Relaxed structures from a DFT study of an adlayer of CH3O on Al-terminated γ-TiAl(110)

They can include metastable forms and reference structures, such as a clean host or a free molecule. Learned potentials proposed many of the starting structures, and made any amorphous part.

A slab (Al48C18H54O18Ti36), relaxed in rev-vdW-DF2 with the first 48 atoms held:
174
Lattice="12.1905 0 0 -4.0635 11.2331 0 0 0 27.5" pbc="T T F"
Al 0 1.404 6
Al 4.064 1.404 6
Al 8.127 1.404 6
Al 0 4.212 6
Al 4.064 4.212 6
Al 8.127 4.212 6
Al 0 7.021 6
Al 4.064 7.021 6
Al 8.127 7.021 6
Al 0 9.829 6
Al 4.064 9.829 6
Al 8.127 9.829 6
Ti 2.032 0 7.404
Ti 6.095 0 7.404
Ti 10.159 0 7.404
Ti 2.032 2.808 7.404
Ti 6.095 2.808 7.404
Ti 10.159 2.808 7.404
Ti -2.032 5.617 7.404
Ti 2.032 5.617 7.404
Ti 6.095 5.617 7.404
Ti -2.032 8.425 7.404
Ti 2.032 8.425 7.404
Ti 6.095 8.425 7.404
Al 0 1.404 8.808
Al 4.064 1.404 8.808
Al 8.127 1.404 8.808
Al 0 4.212 8.808
Al 4.064 4.212 8.808
Al 8.127 4.212 8.808
Al 0 7.021 8.808
Al 4.064 7.021 8.808
Al 8.127 7.021 8.808
Al 0 9.829 8.808
Al 4.064 9.829 8.808
Al 8.127 9.829 8.808
Ti 2.032 0 10.212
Ti 6.095 0 10.212
Ti 10.159 0 10.212
Ti 2.032 2.808 10.212
Ti 6.095 2.808 10.212
Ti 10.159 2.808 10.212
Ti -2.032 5.617 10.212
Ti 2.032 5.617 10.212
Ti 6.095 5.617 10.212
Ti -2.032 8.425 10.212
Ti 2.032 8.425 10.212
Ti 6.095 8.425 10.212
Al 8.097 4.247 11.528
Al 4.061 1.353 11.615
Al 8.125 1.398 11.608
Al 0.006 1.465 11.62
Al 4.115 4.183 11.62
Al 0.019 7.012 11.583
Al 4.133 7.001 11.598
Al 8.101 7.069 11.57
Al 4.089 9.848 11.587
Al 8.116 9.867 11.576
Al 0.013 4.247 11.664
Al -0.035 9.787 11.689
Ti 10.181 0.088 12.841
Ti 6.118 2.723 12.915
Ti 9.991 3.089 12.958
Ti 6.175 5.607 12.971
Ti 6.155 8.476 12.984
Ti 2.074 2.82 13.054
Ti 2.215 5.618 13.107
Ti 2.255 8.348 13.061
Ti -2.214 11.19 13.103
Ti 2.084 11.154 13.133
Ti -2.442 8.459 13.342
Ti 9.619 5.74 13.351
Al -0.138 7.063 14.137
Al 4.063 1.302 14.336
O 10.298 1.587 14.333
Al -0.091 4.433 14.353
Al 0.174 9.646 14.374
Al 4.198 9.916 14.364
Al 4.642 4.132 14.511
Al 4.56 7.018 14.515
O 2.793 4.208 14.645
Al -0.018 1.5 14.709
O 2.709 7.016 14.717
O 8.82 4.321 14.816
O -3.099 9.997 14.791
H 8.345 1.888 14.904
O 8.958 7.223 15.029
Al 7.039 9.907 15.276
C 9.29 1.599 15.369
Al 7.053 7.182 15.56
Al 7.097 4.164 15.673
O 0.049 5.889 15.73
H 1.999 0.264 15.757
H 9.18 0.607 15.793
O 0.146 3.028 15.776
H -1.934 5.451 15.76
H 10.478 3.714 15.909
C 9.738 4.51 15.895
H -1.41 7.607 15.92
H 1.249 7.795 15.941
C -2.325 10.437 15.905
C 2.544 4.357 16.043
C 2.29 7.489 15.995
H -1.396 9.87 15.981
O 5.146 9.961 15.979
Al 5.787 0.173 16.068
O 11.58 0.293 16.132
H 9.589 2.289 16.149
H 1.576 4.81 16.176
C -2.463 7.508 16.199
H 2.867 8.389 16.24
O 4.234 1.273 16.251
O 5.274 4.053 16.279
O 5.118 7.132 16.268
O 0.696 9.867 16.331
H 2.599 3.371 16.509
H 3.302 5.015 16.479
H -2.756 8.457 16.621
O 7.389 5.755 16.715
O 7.348 8.684 16.729
H 2.429 6.721 16.758
O 7.568 2.978 16.893
H 9.243 4.52 16.868
H -2.869 10.349 16.854
H 9.607 6.737 16.964
C -0.077 6.036 17.147
C 0.217 3.043 17.208
H 3.59 9.584 17.301
C 4.614 9.981 17.289
C 3.443 1.129 17.424
H 2.588 1.818 17.398
H -0.329 7.064 17.41
H 3.046 0.115 17.537
C 11.24 0.446 17.509
H 0.677 2.117 17.559
C 5.06 3.622 17.627
H 0.834 3.864 17.571
H -0.86 5.38 17.553
C 4.742 6.94 17.617
H -0.655 8.952 17.631
C 0.369 9.364 17.617
O 6.354 0.45 17.714
H 10.631 1.338 17.682
H -0.783 3.144 17.659
H 0.87 5.798 17.662
H 4.551 11.006 17.674
H 5.485 2.625 17.771
H 4.525 5.887 17.832
H 6.602 10.821 17.846
H 3.991 3.618 17.873
H 3.861 7.534 17.894
H 1.071 8.567 17.924
H 5.227 9.37 17.96
H -0.044 0.502 18.137
H 8.499 1.566 18.052
C 8.168 2.617 18.075
C 7.642 5.661 18.118
C 7.777 8.767 18.093
H 4.048 1.355 18.312
H 9.067 3.231 18.327
H 5.548 4.314 18.325
H 8.714 5.816 18.348
H 5.551 7.262 18.282
H 8.366 9.674 18.276
H 8.414 7.921 18.362
H 0.417 10.15 18.377
H 7.371 4.672 18.484
H 7.066 6.398 18.684
H 6.915 8.785 18.783
H 7.478 2.699 18.945
C 6.508 0.008 19.017
H 2.588 10.143 19.105
H 7.387 0.479 19.504
H 5.629 0.266 19.647

A slab (Al48C20H60O20Ti36), relaxed in rev-vdW-DF2 with the first 48 atoms held:
184
Lattice="12.1905 0 0 -4.0635 11.2331 0 0 0 27.5" pbc="T T F"
Al 0 1.404 6
Al 4.064 1.404 6
Al 8.127 1.404 6
Al 0 4.212 6
Al 4.064 4.212 6
Al 8.127 4.212 6
Al 0 7.021 6
Al 4.064 7.021 6
Al 8.127 7.021 6
Al 0 9.829 6
Al 4.064 9.829 6
Al 8.127 9.829 6
Ti 2.032 0 7.404
Ti 6.095 0 7.404
Ti 10.159 0 7.404
Ti 2.032 2.808 7.404
Ti 6.095 2.808 7.404
Ti 10.159 2.808 7.404
Ti -2.032 5.617 7.404
Ti 2.032 5.617 7.404
Ti 6.095 5.617 7.404
Ti -2.032 8.425 7.404
Ti 2.032 8.425 7.404
Ti 6.095 8.425 7.404
Al 0 1.404 8.808
Al 4.064 1.404 8.808
Al 8.127 1.404 8.808
Al 0 4.212 8.808
Al 4.064 4.212 8.808
Al 8.127 4.212 8.808
Al 0 7.021 8.808
Al 4.064 7.021 8.808
Al 8.127 7.021 8.808
Al 0 9.829 8.808
Al 4.064 9.829 8.808
Al 8.127 9.829 8.808
Ti 2.032 0 10.212
Ti 6.095 0 10.212
Ti 10.159 0 10.212
Ti 2.032 2.808 10.212
Ti 6.095 2.808 10.212
Ti 10.159 2.808 10.212
Ti -2.032 5.617 10.212
Ti 2.032 5.617 10.212
Ti 6.095 5.617 10.212
Ti -2.032 8.425 10.212
Ti 2.032 8.425 10.212
Ti 6.095 8.425 10.212
Al 8.084 4.219 11.517
Al 8.14 1.325 11.556
Al 0.015 4.225 11.59
Al 4.035 4.237 11.627
Al 4.034 7.045 11.593
Al 8.12 7.029 11.562
Al 4.068 9.808 11.646
Al 8.122 9.847 11.623
Al 0 1.429 11.716
Al 4.112 1.419 11.695
Al 0.038 7.009 11.7
Al 0.039 9.832 11.702
Ti 10.006 2.708 12.839
Ti 6.128 2.976 12.881
Ti 6.012 5.754 12.898
Ti -2.077 8.39 12.862
Ti 1.998 0.089 13.028
Ti 6.132 8.432 12.992
Ti 2.118 11.208 13.017
Ti 9.85 5.442 13.081
Ti 2.148 8.393 13.109
Ti 2.142 2.861 13.215
Ti 2.188 5.618 13.226
Ti 6.145 11.06 13.191
Al -0.22 4.056 14.113
Al 8.03 7.036 14.333
O 6.632 1.655 14.362
H 7.819 3.378 14.369
Al -0.359 6.624 14.419
O -2.29 9.765 14.467
O 2.753 1.339 14.645
Al -0.462 1.516 14.6
Al 4.621 1.481 14.586
O 8.716 5.415 14.8
O 2.919 7.276 14.826
H -0.302 9.359 14.83
H 8.615 1.844 14.934
C 7.667 2.428 14.947
O 2.775 4.307 14.852
Al 4.655 4.265 14.891
Al 4.799 7.171 15.062
Al 8.103 9.849 15.103
C -1.246 9.417 15.4
Al 1.925 10.509 15.573
H 1.162 7.901 15.749
O 8.306 8.057 15.819
H -1.496 8.454 15.853
Al 5.247 10.274 15.868
C 2.424 1.184 16.044
O 4.749 2.731 16.035
H 7.394 2.715 15.971
H 9.502 3.904 15.963
C 2.201 7.667 15.999
H 1.499 0.624 16.125
C 2.072 4.437 16.114
C 9.002 4.874 16.091
H 1.409 5.306 16.091
O 4.774 5.659 16.202
O -0.523 6.505 16.184
H -1.134 10.172 16.17
H 1.431 3.563 16.266
H 2.662 8.558 16.441
O 3.573 10.928 16.393
H 3.23 0.624 16.538
H 2.317 2.143 16.539
O 4.951 8.481 16.472
H 9.682 5.542 16.63
H -0.662 3.822 16.678
H 8.075 4.724 16.664
H 2.21 6.872 16.757
O -3.756 10.483 16.833
H 2.788 4.532 16.943
H 7.16 6.699 16.871
O 0.949 10.334 17.04
C 7.826 7.544 17.067
Al 11.519 0.999 17.258
H 6.569 1.137 17.433
H 8.322 1.412 17.381
H 6.108 4.639 17.448
C 7.544 0.654 17.48
C 4.678 2.46 17.457
C 5.304 5.384 17.509
C -0.375 6.998 17.481
H -0.13 8.074 17.5
O 6.026 11.043 17.473
H 4.575 1.382 17.62
H 7.274 8.321 17.603
H -2.506 8.989 17.596
H 8.659 7.188 17.69
C -0.825 3.736 17.762
C 4.448 8.277 17.816
H 5.596 2.804 17.949
H 3.805 2.955 17.909
H 3.825 7.379 17.868
C -2.895 9.974 17.865
O 10.519 2.585 18.026
H 5.714 6.282 17.97
H 0.427 6.461 18.031
H -2.055 10.663 18.031
H -1.311 4.644 18.129
H -1.303 6.856 18.071
H 3.839 9.139 18.118
H 4.507 5.005 18.167
H 0.146 3.624 18.267
O 0.631 1.28 18.397
C 1.053 10.094 18.419
H 7.645 0.16 18.455
H 5.279 8.162 18.52
H 1.748 9.264 18.659
H 0.066 9.82 18.834
H -3.439 9.895 18.818
C 6.122 10.538 18.829
O 7.77 3.396 18.945
H 6.66 9.581 18.85
H 1.402 10.986 18.973
H 5.126 10.412 19.269
H 10.712 0.031 19.461
Al 9.413 2.999 19.464
C 0.797 1.692 19.72
H 1.48 2.565 19.785
H 7.082 5.191 19.78
H 5.944 3.805 19.855
C 7.011 4.094 19.918
H -0.15 1.97 20.219
O 10.001 4.454 20.22
H 1.255 0.88 20.322
O 9.453 1.599 20.492
H -0.167 4.865 20.525
H 7.427 1.216 20.868
H 7.34 3.89 20.954
C -1.11 4.68 21.083
C 8.438 1.079 21.305
H 4.524 11.225 21.458
H -1.303 5.573 21.704
H -0.925 3.829 21.767
H 8.431 1.548 22.308

A slab (Al48C20H60O20Ti36), relaxed in rev-vdW-DF2 with the first 48 atoms held:
184
Lattice="12.1905 0 0 -4.0635 11.2331 0 0 0 27.5" pbc="T T F"
Al 0 1.404 6
Al 4.064 1.404 6
Al 8.127 1.404 6
Al 0 4.212 6
Al 4.064 4.212 6
Al 8.127 4.212 6
Al 0 7.021 6
Al 4.064 7.021 6
Al 8.127 7.021 6
Al 0 9.829 6
Al 4.064 9.829 6
Al 8.127 9.829 6
Ti 2.032 0 7.404
Ti 6.095 0 7.404
Ti 10.159 0 7.404
Ti 2.032 2.808 7.404
Ti 6.095 2.808 7.404
Ti 10.159 2.808 7.404
Ti -2.032 5.617 7.404
Ti 2.032 5.617 7.404
Ti 6.095 5.617 7.404
Ti -2.032 8.425 7.404
Ti 2.032 8.425 7.404
Ti 6.095 8.425 7.404
Al 0 1.404 8.808
Al 4.064 1.404 8.808
Al 8.127 1.404 8.808
Al 0 4.212 8.808
Al 4.064 4.212 8.808
Al 8.127 4.212 8.808
Al 0 7.021 8.808
Al 4.064 7.021 8.808
Al 8.127 7.021 8.808
Al 0 9.829 8.808
Al 4.064 9.829 8.808
Al 8.127 9.829 8.808
Ti 2.032 0 10.212
Ti 6.095 0 10.212
Ti 10.159 0 10.212
Ti 2.032 2.808 10.212
Ti 6.095 2.808 10.212
Ti 10.159 2.808 10.212
Ti -2.032 5.617 10.212
Ti 2.032 5.617 10.212
Ti 6.095 5.617 10.212
Ti -2.032 8.425 10.212
Ti 2.032 8.425 10.212
Ti 6.095 8.425 10.212
Al 8.109 6.978 11.525
Al 8.125 9.86 11.53
Al 8.147 1.378 11.616
Al -0.006 1.476 11.592
Al 4.062 4.168 11.596
Al 4.067 7.039 11.627
Al 4.06 1.356 11.71
Al 8.112 4.19 11.657
Al 0.011 4.269 11.725
Al 0.032 7.041 11.678
Al 4.055 9.814 11.661
Al 0.011 9.812 11.765
Ti 6.201 8.455 12.828
Ti 10.285 0.04 12.917
Ti 2.027 2.828 12.933
Ti 6.058 5.509 12.936
Ti -2.217 8.411 12.899
Ti 6.165 2.726 12.963
Ti 10.07 2.916 12.991
Ti -2.176 11.218 12.957
Ti 2.182 5.63 13.061
Al 10.025 5.669 13.079
Ti 2.144 11.181 13.089
Ti 2.056 8.384 13.316
Al 7.817 6.994 14.267
O 1.523 1.434 14.43
Al 4.369 4.215 14.377
Al -0.204 7.213 14.437
Al 8.471 1.457 14.499
Al 4.647 6.998 14.493
O -2.583 9.727 14.518
O 6.535 1.422 14.587
O 2.473 4.116 14.594
Al -0.403 1.344 14.695
O 2.795 6.879 14.738
Al 4.529 9.817 14.691
Al 7.673 9.798 14.679
Ti 8.101 4.332 14.81
H 3.234 0.478 15.133
C 2.426 1.127 15.5
H 0.779 4.854 15.592
H -0.942 9.061 15.588
H 1.001 3.115 15.663
C 1.53 4.062 15.7
H 9.946 4.191 15.655
C -2.018 9.197 15.737
O 8.575 0.085 15.786
O 8.292 6.142 15.792
O 4.805 8.329 15.775
Al 1.604 9.648 15.806
H 4.903 1.573 15.857
C 5.989 1.651 15.912
H 2.872 2.05 15.897
O -0.573 6.457 15.99
H -2.505 8.243 15.98
C 2.605 6.658 16.162
H 1.881 0.612 16.298
H 6.272 2.655 16.251
O -0.385 1.633 16.418
H 1.568 6.398 16.353
O 7.518 9.753 16.425
H 3.274 5.842 16.487
O 0.281 10.571 16.478
H 6.384 0.905 16.612
H -2.135 9.902 16.563
C 9.694 3.858 16.711
H 2.055 4.153 16.654
H 2.866 7.57 16.695
H 10.25 2.931 16.842
O 8.286 3.638 16.902
C 5.196 8.006 17.14
C 8.941 0.184 17.188
H 4.095 3.622 17.187
C 8.045 6.48 17.157
H 7.985 7.568 17.249
H 9.806 0.85 17.282
C -0.483 6.907 17.318
H 5.197 6.916 17.262
H 6.189 8.409 17.321
O 2.572 9.435 17.268
H 10.08 4.655 17.361
H 0.104 7.841 17.417
H 7.1 6.034 17.48
C 0.112 2.13 17.633
H 5.138 10.424 17.557
H 3.731 0.918 17.676
H -0.007 3.228 17.709
H -1.486 7.108 17.738
C 7.973 10.078 17.706
H -3.5 10.913 17.706
H 8.083 0.567 17.758
H 1.186 1.906 17.778
H 8.86 6.113 17.794
H 4.475 8.446 17.83
C 0.111 11.14 17.75
H -0.001 6.143 17.962
C 4.173 3.991 18.235
H 8.469 9.215 18.197
H 5.123 0.023 18.295
O 5.264 4.861 18.342
H 7.132 10.375 18.359
H -0.577 10.527 18.369
H -0.448 1.695 18.475
H 3.213 4.491 18.486
C 2.307 9.046 18.591
Al 7.939 3.218 18.659
H 2.61 7.992 18.772
O 6.62 2.117 18.863
H 4.268 3.096 18.876
H 1.242 9.124 18.87
O 9.481 2.652 19.237
H 2.884 9.676 19.295
O 7.623 4.682 19.719
Al 5.95 5.454 19.842
O 6.234 7.161 19.764
H 9.346 0.769 20.14
H 5.12 1.41 20.106
C 6.196 1.664 20.137
C 9.692 1.804 20.339
H 8.742 6.332 20.327
H 6.742 0.75 20.44
H 9.597 4.742 20.379
H 5.27 8.89 20.387
H 10.771 1.752 20.572
C 8.649 5.262 20.562
C 6.054 8.178 20.714
H 6.987 8.758 20.846
H 6.321 2.426 20.927
H 9.175 2.152 21.256
O 5.256 4.855 21.305
H 3.243 4.314 21.394
H 8.359 5.146 21.617
H 3.558 6.063 21.585
H 5.759 7.79 21.708
C 3.958 5.053 21.809
H 3.956 4.935 22.906

A slab (Al48C20H60O20Ti36), relaxed in rev-vdW-DF2 with the first 48 atoms held:
184
Lattice="12.1905 0 0 -4.0635 11.2331 0 0 0 27.5" pbc="T T F"
Al 0 1.404 6
Al 4.064 1.404 6
Al 8.127 1.404 6
Al 0 4.212 6
Al 4.064 4.212 6
Al 8.127 4.212 6
Al 0 7.021 6
Al 4.064 7.021 6
Al 8.127 7.021 6
Al 0 9.829 6
Al 4.064 9.829 6
Al 8.127 9.829 6
Ti 2.032 0 7.404
Ti 6.095 0 7.404
Ti 10.159 0 7.404
Ti 2.032 2.808 7.404
Ti 6.095 2.808 7.404
Ti 10.159 2.808 7.404
Ti -2.032 5.617 7.404
Ti 2.032 5.617 7.404
Ti 6.095 5.617 7.404
Ti -2.032 8.425 7.404
Ti 2.032 8.425 7.404
Ti 6.095 8.425 7.404
Al 0 1.404 8.808
Al 4.064 1.404 8.808
Al 8.127 1.404 8.808
Al 0 4.212 8.808
Al 4.064 4.212 8.808
Al 8.127 4.212 8.808
Al 0 7.021 8.808
Al 4.064 7.021 8.808
Al 8.127 7.021 8.808
Al 0 9.829 8.808
Al 4.064 9.829 8.808
Al 8.127 9.829 8.808
Ti 2.032 0 10.212
Ti 6.095 0 10.212
Ti 10.159 0 10.212
Ti 2.032 2.808 10.212
Ti 6.095 2.808 10.212
Ti 10.159 2.808 10.212
Ti -2.032 5.617 10.212
Ti 2.032 5.617 10.212
Ti 6.095 5.617 10.212
Ti -2.032 8.425 10.212
Ti 2.032 8.425 10.212
Ti 6.095 8.425 10.212
Al 8.109 6.981 11.524
Al 8.126 9.86 11.532
Al 8.145 1.377 11.612
Al -0.005 1.478 11.592
Al 4.063 4.169 11.598
Al 4.066 7.038 11.628
Al 4.059 1.356 11.71
Al 8.111 4.193 11.653
Al 0.013 4.269 11.729
Al 0.033 7.038 11.674
Al 4.053 9.814 11.659
Al 0.01 9.81 11.763
Ti 6.197 8.46 12.828
Ti 10.283 0.043 12.913
Ti 2.03 2.827 12.938
Ti 6.059 5.516 12.935
Ti -2.21 8.409 12.9
Ti 6.169 2.729 12.956
Ti 10.065 2.917 12.989
Ti -2.177 11.218 12.96
Ti 2.188 5.626 13.071
Al 10.02 5.665 13.076
Ti 2.137 11.175 13.082
Ti 2.055 8.376 13.318
Al 7.817 6.999 14.261
O 1.513 1.433 14.433
Al 4.385 4.219 14.378
Al -0.198 7.175 14.428
Al 8.459 1.461 14.49
Al 4.656 7.004 14.507
O -2.585 9.716 14.52
O 6.522 1.414 14.573
O 2.498 4.105 14.602
Al -0.413 1.358 14.697
O 2.803 6.876 14.748
Al 4.53 9.816 14.69
Al 7.672 9.804 14.672
Ti 8.089 4.338 14.802
H 3.203 0.428 15.123
C 2.417 1.101 15.495
H -0.957 9.016 15.589
H 1.069 3.088 15.709
C 1.601 4.032 15.745
H 9.933 4.192 15.692
H 0.848 4.826 15.681
C -2.031 9.169 15.738
O 8.561 0.089 15.775
H 4.882 1.552 15.832
O 8.303 6.154 15.785
O 4.806 8.34 15.789
Al 1.586 9.641 15.805
C 5.967 1.635 15.895
H 2.897 2.009 15.884
O -0.553 6.407 15.976
H -2.533 8.222 15.975
H 6.244 2.638 16.239
C 2.616 6.66 16.175
H 1.866 0.604 16.3
O -0.406 1.661 16.414
H 1.581 6.393 16.369
O 7.508 9.783 16.416
H 3.295 5.854 16.505
O 0.257 10.554 16.48
H 6.36 0.888 16.593
H -2.138 9.871 16.567
C 9.651 3.867 16.741
H 2.171 4.103 16.678
H 2.87 7.578 16.701
H 10.197 2.939 16.897
O 8.236 3.653 16.893
C 7.979 6.486 17.136
C 8.912 0.21 17.178
H 7.91 7.574 17.23
C 5.175 8.055 17.169
H 9.761 0.896 17.273
C -0.507 6.859 17.306
H 5.14 6.973 17.335
H 6.176 8.438 17.346
O 2.551 9.439 17.272
H 10.019 4.667 17.399
H 7.019 6.037 17.413
H 0.046 7.813 17.417
C 0.074 2.156 17.637
H 5.129 10.461 17.561
H 8.042 0.581 17.737
H 3.755 0.927 17.669
H 0.008 3.26 17.689
H -1.524 7.024 17.705
C 7.964 10.107 17.697
H -3.475 10.914 17.694
C 0.095 11.132 17.749
H 1.132 1.884 17.819
H 8.759 6.121 17.815
H 4.46 8.541 17.833
H 3.982 3.401 18.013
H -0.011 6.112 17.959
H 8.42 9.23 18.202
H 7.13 10.446 18.337
H 1.041 11.214 18.303
H -0.622 10.547 18.361
H -0.532 1.763 18.468
Al 7.851 3.243 18.645
H 2.963 4.772 18.581
O 5.017 5.088 18.624
C 2.273 9.036 18.589
O 6.446 2.247 18.79
C 3.915 4.226 18.751
H 2.606 7.991 18.769
H 1.2 9.079 18.847
O 9.341 2.572 19.24
H 2.817 9.68 19.307
O 7.609 4.731 19.687
H 3.844 3.76 19.751
O 6.441 7.303 19.783
H 4.864 1.6 19.959
C 5.941 1.824 20.046
Al 6.009 5.631 19.957
H 9.022 0.705 20.131
C 9.486 1.692 20.329
H 9.592 4.645 20.332
H 8.865 6.299 20.258
H 6.446 0.9 20.39
H 5.447 9.025 20.396
H 10.559 1.517 20.53
C 8.69 5.243 20.513
C 6.302 8.376 20.676
H 7.21 9.01 20.662
H 6.052 2.592 20.834
H 9.036 2.087 21.261
O 5.517 5.121 21.534
H 8.398 5.168 21.571
H 6.143 8.048 21.721
H 3.971 6.478 21.976
H 3.578 4.751 22.197
C 4.39 5.499 22.285
H 4.653 5.577 23.355

A slab (Al48C20H60O20Ti36), relaxed in rev-vdW-DF2 with the first 48 atoms held:
184
Lattice="12.1905 0 0 -4.0635 11.2331 0 0 0 27.5" pbc="T T F"
Al 0 1.404 6
Al 4.064 1.404 6
Al 8.127 1.404 6
Al 0 4.212 6
Al 4.064 4.212 6
Al 8.127 4.212 6
Al 0 7.021 6
Al 4.064 7.021 6
Al 8.127 7.021 6
Al 0 9.829 6
Al 4.064 9.829 6
Al 8.127 9.829 6
Ti 2.032 0 7.404
Ti 6.095 0 7.404
Ti 10.159 0 7.404
Ti 2.032 2.808 7.404
Ti 6.095 2.808 7.404
Ti 10.159 2.808 7.404
Ti -2.032 5.617 7.404
Ti 2.032 5.617 7.404
Ti 6.095 5.617 7.404
Ti -2.032 8.425 7.404
Ti 2.032 8.425 7.404
Ti 6.095 8.425 7.404
Al 0 1.404 8.808
Al 4.064 1.404 8.808
Al 8.127 1.404 8.808
Al 0 4.212 8.808
Al 4.064 4.212 8.808
Al 8.127 4.212 8.808
Al 0 7.021 8.808
Al 4.064 7.021 8.808
Al 8.127 7.021 8.808
Al 0 9.829 8.808
Al 4.064 9.829 8.808
Al 8.127 9.829 8.808
Ti 2.032 0 10.212
Ti 6.095 0 10.212
Ti 10.159 0 10.212
Ti 2.032 2.808 10.212
Ti 6.095 2.808 10.212
Ti 10.159 2.808 10.212
Ti -2.032 5.617 10.212
Ti 2.032 5.617 10.212
Ti 6.095 5.617 10.212
Ti -2.032 8.425 10.212
Ti 2.032 8.425 10.212
Ti 6.095 8.425 10.212
Al 8.087 4.217 11.527
Al 8.131 7.019 11.548
Al 8.155 1.316 11.567
Al -0.018 1.415 11.609
Al 0.016 4.216 11.588
Al 4.027 4.256 11.61
Al 4.05 7.062 11.624
Al 8.136 9.871 11.628
Al 4.097 1.4 11.708
Al 0.025 7.005 11.689
Al 0.022 9.83 11.707
Al 4.096 9.816 11.707
Ti 10.008 2.76 12.838
Ti 6.086 2.956 12.835
Ti 6.071 5.734 12.842
Ti -2.104 8.345 12.88
Ti 6.258 8.438 13.004
Ti 1.971 0.095 13.069
Ti 9.81 5.455 13.144
Ti 2.085 8.406 13.123
Ti 2.089 11.197 13.066
Ti 2.163 2.858 13.222
Ti 2.152 5.642 13.185
Ti 6.238 11.075 13.386
Al -0.201 4.142 14.115
Al -0.144 1.603 14.183
O 6.672 1.687 14.294
H 8.105 3.189 14.425
Al -0.378 6.701 14.44
Al 7.954 6.939 14.548
O -2.286 9.725 14.468
Al 4.638 1.464 14.661
O 2.771 1.368 14.781
Al 4.631 4.232 14.761
O 2.758 4.325 14.79
O 2.847 7.274 14.798
Al 4.724 7.188 14.888
C 7.748 2.298 14.994
O 8.819 5.377 14.954
H -0.34 9.336 14.985
H 8.576 1.57 15.102
Al 8.115 9.719 15.054
C -1.303 9.504 15.495
Al 1.722 10.41 15.602
Al 5.008 10.124 15.788
O 4.773 5.658 15.945
H 7.407 2.656 15.975
O 4.839 2.81 15.986
H 9.681 3.778 15.963
C 2.066 4.526 16.05
H 1.452 5.427 15.99
H 1.189 7.711 15.992
O 8.266 8.044 15.97
C 2.271 7.609 16.079
H -1.567 8.617 16.078
H -1.223 10.378 16.128
H 1.285 1.415 16.228
C 2.376 1.471 16.162
H 1.38 3.694 16.221
C 9.234 4.758 16.188
O -0.569 6.602 16.194
O 4.923 8.361 16.341
H 6.564 4.697 16.433
O 3.37 10.801 16.396
Al 11.061 0.674 16.45
H 2.699 8.545 16.451
H 2.709 2.415 16.578
H 9.998 5.378 16.664
O -3.778 10.716 16.668
H 2.841 0.67 16.751
C 5.941 5.524 16.793
H 6.524 6.451 16.768
H 2.508 6.838 16.822
H 2.789 4.619 16.874
H 8.38 4.623 16.866
O 0.769 10.23 17.078
H 6.427 1.107 17.349
O 5.844 10.795 17.336
C 4.841 2.79 17.445
H -0.445 3.916 17.351
C 8.445 7.752 17.376
C 7.337 0.52 17.486
H 8.202 1.192 17.496
O 11.142 1.943 17.61
H 8.363 6.677 17.561
C -0.334 6.775 17.56
C 4.687 8.04 17.745
H -2.755 8.088 17.707
H 4.532 1.796 17.798
H 5.841 3.034 17.835
H 5.6 5.334 17.814
H 4.245 7.044 17.836
H -0.327 7.842 17.842
H 4.154 3.545 17.852
H 0.632 6.339 17.884
H -2.153 10.208 17.895
H 7.666 8.248 17.965
C -3.144 10.671 17.966
C -0.377 3.079 18.07
H -1.122 6.276 18.157
H 3.991 8.775 18.174
H 1.031 0.466 18.343
H 0.697 2.88 18.263
H 5.627 8.037 18.31
H 7.272 0.003 18.448
C 0.927 10.004 18.454
H 1.757 9.305 18.684
H 8.446 10.107 18.687
H 8.947 3.124 18.835
C 5.856 10.687 18.782
H 0.006 9.566 18.882
H -0.823 3.419 19.02
H 1.117 10.944 19.005
H 6.478 9.839 19.095
H 10.314 0.391 19.196
O 7.291 4.314 19.2
H 4.845 10.521 19.168
H 9.328 4.774 19.401
C 8.607 3.932 19.513
O 4.724 5.216 19.681
H 2.712 5.701 19.652
O 6.85 7.089 20.068
Al 6.381 5.396 20.29
C 3.621 5.853 20.273
H 3.767 6.949 20.382
H 8.767 7.852 20.413
H 8.71 3.563 20.552
C 7.767 7.766 20.894
H 7.417 8.797 21.106
H 3.395 5.455 21.281
H 6.66 2.889 21.91
H 7.912 7.263 21.867
O 6.631 4.988 21.962
C 6.38 3.746 22.56
H 5.309 3.619 22.819
H 6.958 3.649 23.496
